Relaxed structures from a DFT study of an O vacancy holding one H in amorphous InGaZnO4

They can include metastable forms and reference structures, such as a clean host or a free molecule. Learned potentials proposed many of the starting structures, and made any amorphous part.

A periodic cell (Ga24HIn24O95Zn24, charge -1), relaxed in HSE06:
168
Lattice="12.9229 0 0 0 12.9229 0 0 0 12.9229" pbc="T T T"
O 8.521 8.338 0.024
O 5.77 0.768 0.131
Ga 11.163 1.858 0.077
O 9.692 2.931 0.15
Ga 7.035 5.052 0.189
Ga 12.668 10.788 0.286
O 1.559 3.982 0.649
In 3.784 0.439 0.685
O 8.821 5.521 0.676
O 11.196 9.863 0.737
O 10.786 0.107 0.856
Ga 9.673 7.13 0.927
O 6.394 10.4 0.997
In 6.758 8.347 1.127
Ga 3.342 4.138 1.174
O 4.671 8.12 1.303
O 3.386 11.095 1.337
O 8.028 12.803 1.448
O 0.35 11.777 1.633
Ga 0.153 0.694 1.684
O 12.06 2.3 1.682
O 6.925 3.848 1.692
Ga 1.788 6.908 1.824
O 2.044 0.869 1.949
Zn 6.596 1.077 1.87
In 12.798 4.334 1.949
In 9.165 3.901 1.956
O 3.233 5.812 2.15
Ga 5.128 11.025 2.105
Ga 9.615 12.804 2.292
O 10.368 7.641 2.512
O 4.994 12.806 2.491
Zn 10.842 9.541 2.64
Zn 2.08 11.79 2.604
O 7.213 7.222 2.741
O 2.184 8.512 2.667
O 3.626 3.268 2.8
O 0.397 6.226 2.787
O 10.94 4.458 2.941
Ga 4.005 8.438 2.957
O 9.573 1.437 3.349
O 10.188 11.382 3.31
O 12.667 0.66 3.58
Ga 6.736 3.688 3.578
O 4.801 9.993 3.562
O 6.513 1.829 3.706
In 2.105 2.155 3.754
In 11.426 2.343 3.839
O 0.471 3.385 3.827
Zn 3.835 5.008 3.81
Zn 10.909 6.284 3.816
O 8.48 4.212 3.919
Ga 6.307 6.713 4.176
Zn 1.157 9.298 4.155
O 12.132 9.711 4.182
Zn 5.045 0.592 4.331
O 5.701 4.966 4.316
O 1.553 11.212 4.306
O 4.56 7.412 4.364
In 12.354 11.843 4.576
Zn 0.91 6.275 4.722
O 7.789 9.81 4.713
O 3.208 0.853 4.799
Zn 8.195 1.343 4.772
Zn 9.165 11.182 4.991
Zn 5.931 10.241 5.138
O 10.116 7.396 5.345
O 2.703 5.456 5.35
O 12.189 5.639 5.468
O 1.501 7.976 5.541
Ga 8.516 8.38 5.637
Zn 9.312 3.914 5.656
O 5.149 12.038 5.666
O 11.054 2.872 5.835
O 7.086 7.225 5.791
Zn 3.323 7.348 5.834
Zn 11.244 9.074 5.782
Zn 12.829 3.848 5.902
O 8.185 12.648 5.905
O 7.818 2.746 6.037
In 2.673 12.165 5.967
O 10.873 11.92 6.074
O 1.681 2.939 6.266
O 0.648 12.784 6.407
Ga 2.832 4.289 6.766
Zn 10.936 6.241 6.813
O 9.48 9.498 6.781
H 5.747 9.664 6.802
O 2.658 10.347 6.867
Zn 6.516 12.37 6.922
O 4.423 3.503 7.197
Zn 1.274 9.067 7.209
O 12.363 9.661 7.304
O 9.8 4.731 7.476
In 6.07 6.786 7.587
O 4.003 7.795 7.633
Zn 4.311 9.857 7.647
In 1.002 1.571 7.738
In 12.352 11.736 7.739
In 9.401 12.459 7.663
Ga 7.675 2.337 7.77
O 2.896 0.521 7.873
O 6.289 1.121 8.003
O 12.808 3.516 8.067
In 10.873 2.826 8.219
O 2.31 5.315 8.24
O 9.255 1.528 8.264
In 4.372 1.867 8.389
O 11.267 7.241 8.392
O 12.06 0.918 8.545
Zn 5.574 4.515 8.5
O 7.861 6.917 8.62
In 10.482 9.226 8.598
O 7.523 11.798 8.64
O 7.433 3.826 8.821
Ga 8.657 5.264 8.862
Ga 2.914 6.959 8.874
O 1.395 8.01 8.942
O 10.604 11.344 8.9
Zn 0.783 4.629 9.27
O 4.144 10.825 9.324
O 0.852 11.712 9.47
Ga 12.65 7.487 9.559
In 2.876 12.467 9.825
Ga 6.491 12.918 9.807
O 4.646 3.488 9.991
O 4.733 0.722 10.111
O 1.532 1.442 10.088
O 10.373 3.646 10.146
O 6.399 8.915 10.127
Zn 7.885 10.459 10.119
O 9.142 8.968 10.182
O 11.921 8.986 10.354
In 12.59 0.409 10.516
O 12.79 5.916 10.502
O 3.724 6.505 10.462
Zn 0.392 10.241 10.557
O 7.381 1.292 10.731
O 8.9 5.737 10.654
Ga 5.144 10.092 10.668
In 7.701 7.45 10.784
Ga 3.683 4.71 10.919
O 1.851 4.294 10.957
In 8.793 2.706 11.123
O 6.342 11.489 11.082
O 10.56 1.055 11.296
In 10.767 5.349 11.452
In 5.598 2.237 11.596
O 11.959 11.601 11.652
O 7.04 3.736 11.844
O 3.956 9.285 11.821
In 10.28 9.184 11.918
O 8.982 11.136 11.868
O 2.922 12.239 11.928
In 1.702 2.417 11.97
Ga 10.274 12.325 12.096
Ga 0.857 5.431 12.182
O 1.13 9.926 12.348
O 10.858 7.194 12.42
O 0.067 1.277 12.504
O 6.366 6.712 12.454
In 4.091 7.174 12.49
Ga 2.834 10.507 12.598
O 3.618 2.384 12.722
O 4.236 4.984 12.661
O 12.198 4.7 12.811
O 1.826 6.84 12.886
Zn 7.263 11.819 12.856

A periodic cell (Ga24HIn24O95Zn24, charge +1), relaxed in r2SCAN:
168
Lattice="12.9229 0 0 0 12.9229 0 0 0 12.9229" pbc="T T T"
O 1.871 6.8 0.003
O 5.839 0.759 0.08
Ga 11.207 1.881 0.07
O 9.712 2.921 0.116
O 8.517 8.341 0.068
Ga 7.013 5.044 0.178
Ga 12.703 10.8 0.321
In 3.82 0.431 0.636
O 8.848 5.525 0.58
O 1.59 3.92 0.707
O 10.817 0.131 0.838
O 11.226 9.862 0.759
Ga 9.691 7.128 0.955
O 6.416 10.443 0.979
Ga 3.382 4.017 1.245
In 6.77 8.392 1.228
O 4.68 8.103 1.324
O 3.427 11.09 1.328
O 8.046 12.79 1.462
Ga 0.202 0.705 1.681
O 12.072 2.279 1.72
O 6.931 3.886 1.666
O 0.33 11.776 1.719
Zn 6.675 1.145 1.796
In 9.193 3.911 1.907
In 12.82 4.324 1.948
Ga 1.863 6.845 1.871
O 2.079 0.862 1.962
Ga 5.174 11.121 2.09
O 3.232 5.659 2.245
Ga 9.651 12.842 2.265
O 5 12.91 2.45
O 10.343 7.646 2.564
Zn 10.899 9.54 2.647
Zn 2.135 11.807 2.591
O 2.27 8.452 2.711
O 0.38 6.245 2.767
O 3.653 3.072 2.941
O 10.951 4.466 2.916
O 7.174 7.275 2.86
Ga 4.093 8.476 2.989
O 9.568 1.48 3.329
O 10.325 11.458 3.283
O 4.931 10.041 3.531
O 6.555 1.971 3.597
Ga 6.792 3.834 3.557
O 12.827 0.755 3.684
Zn 4.734 1.393 3.815
Zn 10.956 6.274 3.797
In 1.897 2.028 3.946
In 11.406 2.385 3.861
O 0.433 3.467 3.905
O 8.524 4.35 3.884
Zn 3.818 4.879 3.9
Zn 1.274 9.318 4.115
O 12.254 9.737 4.091
Ga 6.293 6.749 4.335
O 1.678 11.208 4.308
O 5.675 4.992 4.36
O 4.568 7.53 4.48
In 12.425 11.845 4.558
Zn 8.155 1.382 4.722
Zn 0.859 6.194 4.679
O 8.006 9.855 4.79
O 3.284 0.823 4.85
Zn 9.267 11.31 4.905
Zn 6.144 10.219 5.009
O 2.613 5.441 5.332
O 10.327 7.58 5.404
O 12.116 5.62 5.453
Zn 9.268 3.994 5.635
O 1.268 7.971 5.57
Ga 8.647 8.332 5.627
Zn 3.145 7.364 5.729
Zn 11.841 8.754 5.682
O 7.219 7.205 5.845
O 8.153 12.682 5.842
O 10.998 2.903 5.87
O 7.784 2.794 5.971
Zn 12.813 3.854 5.951
In 2.805 12.055 5.992
O 5.096 11.449 6.114
O 10.853 11.842 6.067
O 1.728 2.912 6.262
O 0.718 12.674 6.413
Ga 2.788 4.348 6.811
Zn 10.936 6.215 6.85
O 2.794 10.149 6.862
Zn 6.506 12.414 6.874
O 4.477 3.826 7.33
Zn 1.329 9.079 7.336
O 12.357 9.598 7.325
O 9.661 4.831 7.433
O 8.706 8.882 7.42
O 3.85 7.16 7.548
Zn 4.61 10.087 7.538
In 9.384 12.486 7.644
In 1.02 1.518 7.725
Ga 7.634 2.34 7.697
H 4.446 7.933 7.68
In 12.338 11.689 7.748
In 6.666 8.311 7.837
O 2.973 0.583 7.85
O 6.241 1.132 7.914
O 12.779 3.469 8.033
O 9.214 1.543 8.246
In 10.832 2.825 8.184
O 2.087 5.245 8.277
In 4.401 2.034 8.391
O 11.296 7.207 8.409
O 12.046 0.861 8.509
Zn 5.697 4.789 8.594
In 10.431 9.146 8.586
O 7.543 11.818 8.63
O 6.886 6.354 8.725
Ga 8.46 5.274 8.795
O 10.536 11.257 8.843
O 7.405 3.731 8.852
Ga 2.747 6.803 8.993
O 1.393 8.034 9.047
O 4.234 10.918 9.283
Zn 0.657 4.512 9.361
O 0.882 11.684 9.45
Ga 12.631 7.477 9.62
In 2.921 12.512 9.802
Ga 6.464 12.909 9.775
O 4.714 3.57 10.013
O 4.755 0.8 10.101
O 1.537 1.453 10.081
O 10.386 3.672 10.126
O 6.443 8.871 10.059
Zn 8.033 10.567 10.146
O 9.11 8.941 10.242
O 8.981 5.961 10.42
O 11.914 9.002 10.364
In 12.617 0.392 10.504
O 12.788 5.902 10.547
O 3.743 6.441 10.48
Ga 5.184 10.091 10.611
Zn 0.426 10.229 10.576
O 7.413 1.239 10.714
O 1.849 4.275 10.999
Ga 3.692 4.661 11.026
In 7.686 7.471 11
In 8.839 2.641 11.059
O 6.385 11.466 11.055
O 10.603 1.06 11.264
In 10.72 5.349 11.452
In 5.667 2.263 11.563
O 11.989 11.587 11.66
O 7.116 3.768 11.794
O 4.006 9.274 11.777
In 10.321 9.189 11.933
O 9.009 11.153 11.876
O 2.944 12.24 11.908
In 1.719 2.397 12.006
Ga 10.309 12.338 12.094
Ga 0.852 5.421 12.214
O 10.877 7.186 12.449
O 1.164 9.93 12.373
O 0.096 1.241 12.536
O 6.349 6.718 12.505
In 4.104 7.167 12.503
Ga 2.885 10.497 12.578
O 4.283 4.958 12.75
O 3.664 2.405 12.755
O 12.198 4.641 12.804
Zn 7.261 11.874 12.826

A periodic cell (Ga24HIn24O95Zn24, charge +1), relaxed in HSE06:
168
Lattice="12.9229 0 0 0 12.9229 0 0 0 12.9229" pbc="T T T"
O 1.858 6.798 0.014
O 5.806 0.811 0.077
Ga 11.2 1.87 0.087
O 8.515 8.343 0.067
O 9.702 2.897 0.15
Ga 7.032 5.051 0.171
Ga 12.723 10.792 0.299
In 3.812 0.445 0.624
O 8.865 5.535 0.567
O 1.565 3.931 0.707
O 11.249 9.855 0.73
O 10.825 0.118 0.848
Ga 9.701 7.139 0.946
O 6.42 10.423 1.001
Ga 3.357 4.02 1.238
In 6.769 8.375 1.224
O 4.689 8.078 1.317
O 3.424 11.085 1.318
O 8.056 12.794 1.434
Ga 0.196 0.694 1.677
O 12.074 2.271 1.724
O 6.959 3.907 1.659
O 0.346 11.774 1.687
Zn 6.673 1.126 1.78
In 9.202 3.946 1.902
Ga 1.851 6.838 1.878
O 2.072 0.859 1.96
In 12.815 4.315 1.953
Ga 5.16 11.111 2.081
O 3.213 5.65 2.248
Ga 9.648 12.822 2.262
O 4.99 12.901 2.428
O 10.373 7.647 2.544
Zn 10.903 9.555 2.627
Zn 2.13 11.803 2.582
O 2.271 8.443 2.707
O 0.381 6.228 2.787
O 7.194 7.276 2.847
O 3.633 3.065 2.929
O 10.957 4.46 2.911
Ga 4.09 8.464 2.975
O 10.274 11.414 3.258
O 9.587 1.423 3.36
Ga 6.805 3.815 3.54
O 4.919 10.032 3.517
O 6.549 1.96 3.582
O 12.812 0.731 3.672
Zn 4.717 1.388 3.788
Zn 11.016 6.287 3.775
In 1.888 2.015 3.922
In 11.401 2.367 3.855
O 0.425 3.432 3.898
O 8.536 4.302 3.877
Zn 3.828 4.864 3.891
Zn 1.282 9.318 4.124
O 12.266 9.765 4.09
O 5.69 4.981 4.327
Ga 6.313 6.735 4.314
O 1.687 11.217 4.312
O 4.594 7.516 4.45
In 12.457 11.853 4.595
Zn 8.15 1.377 4.724
Zn 0.879 6.216 4.71
O 3.267 0.833 4.848
O 7.989 9.852 4.822
Zn 9.256 11.308 4.898
Zn 6.12 10.208 5.005
O 2.631 5.415 5.339
O 10.318 7.606 5.404
O 12.128 5.632 5.455
Zn 9.269 3.972 5.643
O 1.361 7.975 5.564
Ga 8.628 8.325 5.636
Zn 3.209 7.319 5.727
Zn 11.746 8.859 5.683
O 7.218 7.187 5.832
O 11.001 2.896 5.856
Zn 12.794 3.845 5.944
O 8.161 12.676 5.856
O 7.78 2.782 5.974
In 2.795 12.075 5.998
O 5.101 11.452 6.119
O 10.865 11.822 6.058
O 1.698 2.914 6.288
O 0.708 12.683 6.424
Ga 2.775 4.332 6.822
Zn 10.926 6.231 6.839
O 2.768 10.218 6.914
Zn 6.511 12.41 6.888
O 4.455 3.81 7.348
Zn 1.332 9.066 7.304
O 12.364 9.618 7.319
O 9.665 4.835 7.441
O 8.702 8.86 7.432
O 3.85 7.159 7.57
Zn 4.59 10.113 7.559
In 9.388 12.491 7.634
In 1.007 1.522 7.738
Ga 7.633 2.335 7.699
H 4.456 7.911 7.71
In 6.668 8.31 7.844
In 12.341 11.695 7.762
O 2.959 0.61 7.872
O 6.239 1.137 7.915
O 12.753 3.462 8.053
O 9.226 1.544 8.216
In 10.819 2.836 8.203
O 2.081 5.243 8.281
In 4.41 2.028 8.4
O 11.302 7.232 8.393
O 12.052 0.856 8.527
Zn 5.694 4.785 8.584
In 10.422 9.146 8.589
O 7.553 11.838 8.646
O 6.882 6.356 8.714
O 7.397 3.739 8.827
Ga 8.45 5.278 8.791
O 10.527 11.251 8.813
Ga 2.732 6.8 8.998
O 1.386 8.03 9.035
O 4.243 10.935 9.318
Zn 0.649 4.518 9.361
O 0.886 11.702 9.454
Ga 12.626 7.487 9.609
In 2.924 12.522 9.807
Ga 6.473 12.915 9.798
O 4.701 3.571 10.029
O 4.764 0.803 10.1
O 1.529 1.457 10.102
O 10.359 3.67 10.148
O 6.465 8.88 10.073
Zn 8.041 10.569 10.144
O 9.121 8.944 10.248
O 8.981 5.976 10.408
O 11.914 9.011 10.355
In 12.626 0.401 10.513
O 12.774 5.914 10.541
O 3.714 6.441 10.492
Ga 5.202 10.095 10.622
Zn 0.435 10.23 10.559
O 7.411 1.27 10.703
O 1.83 4.282 11.008
Ga 3.672 4.66 11.032
In 7.699 7.48 11.006
In 8.839 2.642 11.107
O 6.403 11.468 11.072
O 10.607 1.06 11.284
In 10.721 5.365 11.435
In 5.666 2.279 11.553
O 12.008 11.602 11.653
O 7.12 3.771 11.797
O 4.026 9.276 11.787
In 10.33 9.185 11.924
O 9.041 11.146 11.874
O 2.96 12.244 11.906
In 1.699 2.411 12.01
Ga 10.333 12.333 12.102
Ga 0.835 5.432 12.217
O 1.183 9.937 12.349
O 10.865 7.192 12.428
O 0.089 1.254 12.539
O 6.358 6.713 12.496
In 4.097 7.161 12.503
Ga 2.899 10.501 12.567
O 3.628 2.417 12.757
O 12.18 4.669 12.81
O 4.257 4.967 12.75
Zn 7.308 11.807 12.841

A periodic cell (Ga24HIn24O95Zn24, charge +1), relaxed in r2SCAN:
168
Lattice="12.9229 0 0 0 12.9229 0 0 0 12.9229" pbc="T T T"
O 5.802 0.82 0.033
O 1.841 6.845 0.008
Ga 11.195 1.96 0.079
O 9.678 2.956 0.131
Ga 7.013 5.083 0.14
O 8.553 8.396 0.123
Ga 12.743 10.757 0.27
In 3.788 0.494 0.609
O 8.844 5.55 0.551
O 1.579 3.986 0.706
O 11.248 9.865 0.724
O 10.885 0.179 0.901
Ga 9.675 7.148 0.978
O 6.465 10.506 1.103
Ga 3.389 4.074 1.169
In 6.786 8.427 1.188
O 4.69 8.175 1.308
O 3.419 11.125 1.309
O 8.092 12.92 1.358
Ga 0.107 0.68 1.631
O 6.935 3.901 1.639
Zn 6.665 1.216 1.721
O 12.06 2.338 1.72
O 0.328 11.751 1.669
O 2.011 0.87 1.921
In 9.184 3.994 1.913
In 12.819 4.358 1.946
Ga 1.853 6.861 1.871
Ga 5.153 11.19 2.12
O 3.259 5.701 2.22
Ga 9.64 12.865 2.274
O 4.967 0.06 2.411
O 10.378 7.629 2.58
Zn 10.899 9.514 2.596
Zn 2.094 11.804 2.56
O 7.225 7.169 2.726
O 2.231 8.497 2.684
O 0.408 6.255 2.831
O 3.637 3.077 2.876
O 10.953 4.497 2.929
Ga 4.038 8.581 2.944
O 10.274 11.417 3.244
O 9.557 1.39 3.456
Ga 6.789 3.795 3.531
O 12.743 0.737 3.61
O 6.543 1.949 3.568
O 4.778 10.186 3.592
Zn 4.704 1.438 3.777
In 1.868 2.033 3.799
Zn 11.091 6.309 3.807
In 11.381 2.401 3.866
O 0.426 3.461 3.908
O 8.503 4.32 3.906
Zn 3.787 4.829 3.857
O 12.235 9.702 4.077
Ga 6.338 6.681 4.198
Zn 1.274 9.354 4.16
O 5.656 4.973 4.296
O 1.542 11.287 4.29
O 4.765 7.73 4.418
In 12.268 11.846 4.47
O 7.997 9.68 4.638
O 3.238 0.876 4.821
Zn 8.05 1.239 4.76
Zn 0.988 6.327 4.758
Zn 9.138 11.21 4.829
Zn 6.062 9.581 4.902
O 2.739 5.503 5.325
O 10.286 7.549 5.434
O 12.22 5.722 5.471
O 1.64 8.033 5.556
Zn 9.209 3.909 5.668
Ga 8.615 8.28 5.663
Zn 11.583 8.927 5.684
O 7.116 7.209 5.795
Zn 3.488 7.322 5.834
O 7.985 12.476 5.848
O 11.036 2.955 5.87
Zn 12.854 3.921 5.934
O 7.747 2.676 5.979
O 10.751 11.741 6.013
In 2.442 12.286 5.992
O 1.732 3.055 6.356
O 0.475 12.905 6.384
Ga 2.874 4.45 6.848
Zn 10.932 6.182 6.848
O 5.715 9.971 6.794
O 2.517 10.489 6.931
Zn 6.614 11.661 7.025
O 4.552 3.785 7.237
Zn 1.254 9.05 7.223
O 12.311 9.648 7.269
O 9.659 4.796 7.421
O 8.563 8.841 7.433
O 4.434 7.189 7.491
In 9.363 12.459 7.589
Ga 7.551 2.161 7.698
In 12.307 11.73 7.741
O 2.869 0.661 7.822
In 0.947 1.695 7.803
In 6.465 8.024 7.752
O 6.171 0.889 7.857
Zn 4.041 9.954 7.881
O 12.746 3.612 8.105
O 9.217 1.498 8.166
In 10.806 2.85 8.16
In 4.427 2.015 8.292
O 2.331 5.484 8.283
O 11.258 7.246 8.371
Zn 5.714 4.763 8.541
O 11.996 0.936 8.557
In 10.322 9.128 8.582
O 7.618 11.791 8.71
O 7.363 3.622 8.789
O 6.97 6.248 8.82
O 10.518 11.241 8.812
Ga 8.554 5.066 8.924
Ga 3.108 7.194 8.861
O 1.372 8.031 8.901
H 3.627 8.877 9.092
Zn 0.813 4.761 9.241
O 4.473 11.298 9.259
O 0.856 11.746 9.433
Ga 12.641 7.521 9.538
Ga 6.321 12.863 9.725
O 6.291 8.824 9.789
In 2.871 12.638 9.806
O 4.676 3.641 9.953
O 10.136 3.732 10.034
O 4.675 0.919 10.101
O 1.494 1.521 10.084
Zn 8.125 10.666 10.213
O 9.026 8.958 10.272
O 11.877 9.02 10.329
O 9.019 6.03 10.429
In 12.591 0.435 10.521
O 12.747 5.964 10.515
O 3.776 6.572 10.488
Ga 5.195 10.119 10.509
Zn 0.391 10.251 10.51
O 7.317 1.235 10.62
In 7.561 7.445 10.79
Ga 3.681 4.788 10.927
O 1.846 4.37 10.969
In 8.781 2.554 11.101
O 6.418 11.429 11.078
O 10.555 1.085 11.316
In 5.612 2.329 11.497
In 10.697 5.374 11.462
O 12.008 11.63 11.662
O 7.103 3.796 11.762
O 4.069 9.371 11.758
In 10.299 9.146 11.933
O 9.049 11.171 11.936
O 2.902 12.303 11.896
In 1.677 2.506 11.986
Ga 0.814 5.505 12.158
Ga 10.346 12.351 12.176
O 1.2 9.938 12.286
O 6.369 6.781 12.447
O 0.067 1.313 12.518
In 4.1 7.23 12.483
O 10.907 7.185 12.502
Ga 2.903 10.555 12.54
O 3.624 2.465 12.746
O 4.284 5.016 12.688
O 12.196 4.624 12.753
Zn 7.252 11.888 12.836

A periodic cell (Ga24HIn24O95Zn24, charge +1), relaxed in HSE06:
168
Lattice="12.9229 0 0 0 12.9229 0 0 0 12.9229" pbc="T T T"
O 5.767 0.902 0.036
O 1.83 6.848 0.017
Ga 11.188 1.949 0.089
Ga 7.059 5.103 0.127
O 9.66 2.922 0.167
O 8.606 8.451 0.24
Ga 12.755 10.75 0.25
O 8.884 5.559 0.545
In 3.782 0.52 0.594
O 1.556 4.004 0.704
O 11.268 9.86 0.704
O 10.883 0.169 0.899
Ga 9.712 7.155 0.993
O 6.445 10.467 1.103
Ga 3.367 4.084 1.161
In 6.801 8.4 1.198
O 4.709 8.134 1.304
O 3.405 11.107 1.306
O 8.094 12.869 1.362
Ga 0.1 0.67 1.627
O 6.964 3.952 1.631
O 0.337 11.752 1.637
Zn 6.668 1.167 1.71
O 12.063 2.326 1.718
O 2.005 0.867 1.911
In 9.195 4.015 1.912
In 12.813 4.344 1.948
Ga 1.848 6.851 1.876
Ga 5.131 11.171 2.1
O 3.249 5.691 2.225
Ga 9.645 12.848 2.272
O 4.954 0.042 2.385
O 10.435 7.607 2.586
Zn 10.919 9.505 2.581
Zn 2.085 11.805 2.551
O 2.242 8.478 2.692
O 0.417 6.228 2.84
O 7.227 7.176 2.752
O 3.62 3.074 2.866
O 10.961 4.472 2.929
Ga 4.049 8.554 2.934
O 10.271 11.402 3.239
O 9.567 1.356 3.462
O 6.536 1.947 3.54
Ga 6.798 3.791 3.507
O 12.722 0.711 3.597
O 4.792 10.159 3.57
Zn 4.691 1.433 3.745
In 1.868 2.022 3.765
Zn 11.132 6.291 3.81
In 11.381 2.378 3.861
O 0.423 3.424 3.902
O 8.515 4.28 3.899
Zn 3.795 4.824 3.856
O 12.239 9.707 4.08
Ga 6.335 6.673 4.209
Zn 1.282 9.359 4.159
O 5.668 4.962 4.282
O 1.529 11.299 4.288
O 4.761 7.712 4.413
In 12.257 11.835 4.468
Zn 8.041 1.239 4.748
O 8.006 9.674 4.667
O 3.221 0.878 4.81
Zn 0.996 6.322 4.774
Zn 9.139 11.211 4.824
Zn 6.069 9.589 4.899
O 2.745 5.488 5.336
O 12.226 5.714 5.482
O 10.286 7.563 5.457
O 1.637 8.037 5.56
Zn 9.214 3.878 5.671
Ga 8.613 8.274 5.686
Zn 11.587 8.939 5.692
O 7.107 7.214 5.804
Zn 3.484 7.314 5.829
O 11.038 2.935 5.859
Zn 12.84 3.899 5.932
O 7.988 12.474 5.85
O 7.739 2.663 5.975
O 10.757 11.751 6.008
In 2.417 12.305 5.988
O 1.711 3.066 6.399
O 0.472 12.918 6.409
O 5.721 9.986 6.791
Ga 2.86 4.451 6.867
Zn 10.927 6.188 6.853
O 2.534 10.51 6.906
Zn 6.609 11.685 7.042
Zn 1.266 9.075 7.223
O 4.527 3.777 7.266
O 12.328 9.674 7.266
O 9.669 4.783 7.425
O 4.416 7.225 7.499
O 8.553 8.819 7.457
In 9.361 12.46 7.574
Ga 7.552 2.155 7.693
In 6.444 8.029 7.737
In 12.3 11.737 7.746
O 2.865 0.676 7.834
In 0.94 1.694 7.821
O 6.17 0.893 7.858
Zn 4.045 9.985 7.878
O 9.225 1.495 8.132
O 12.726 3.594 8.136
In 10.802 2.842 8.177
In 4.43 2.005 8.291
O 2.323 5.498 8.292
O 11.268 7.275 8.36
O 11.996 0.93 8.578
Zn 5.711 4.751 8.554
In 10.303 9.122 8.6
O 7.621 11.816 8.719
O 7.357 3.627 8.76
O 6.966 6.254 8.815
O 10.498 11.226 8.78
Ga 8.561 5.045 8.921
Ga 3.098 7.209 8.871
O 1.368 8.049 8.907
H 3.619 8.899 9.107
Zn 0.801 4.771 9.24
O 4.462 11.309 9.282
O 0.859 11.761 9.432
Ga 12.638 7.544 9.538
O 6.283 8.836 9.766
In 2.874 12.655 9.814
Ga 6.334 12.878 9.753
O 4.669 3.654 9.976
O 10.112 3.726 10.043
O 4.685 0.932 10.097
O 1.494 1.524 10.097
Zn 8.121 10.658 10.195
O 9.004 8.941 10.292
O 11.86 9.034 10.328
O 9.025 6.032 10.407
In 12.604 0.443 10.527
O 12.737 5.984 10.511
O 3.768 6.582 10.495
Ga 5.195 10.124 10.511
Zn 0.389 10.255 10.494
O 7.317 1.272 10.613
In 7.527 7.412 10.708
Ga 3.66 4.8 10.935
O 1.828 4.383 10.976
In 8.785 2.558 11.141
O 6.431 11.426 11.085
O 10.553 1.088 11.327
In 10.7 5.399 11.446
In 5.615 2.359 11.487
O 12.024 11.648 11.654
O 7.116 3.813 11.756
O 4.082 9.376 11.767
In 10.279 9.138 11.943
O 9.081 11.164 11.914
O 2.927 12.31 11.897
In 1.654 2.529 11.985
Ga 0.796 5.52 12.161
Ga 10.368 12.35 12.168
O 1.213 9.95 12.262
O 6.414 6.794 12.423
O 0.059 1.33 12.51
In 4.097 7.234 12.481
O 10.903 7.194 12.485
Ga 2.91 10.563 12.531
O 3.582 2.489 12.745
O 4.261 5.04 12.687
O 12.178 4.646 12.752
Zn 7.327 11.769 12.855
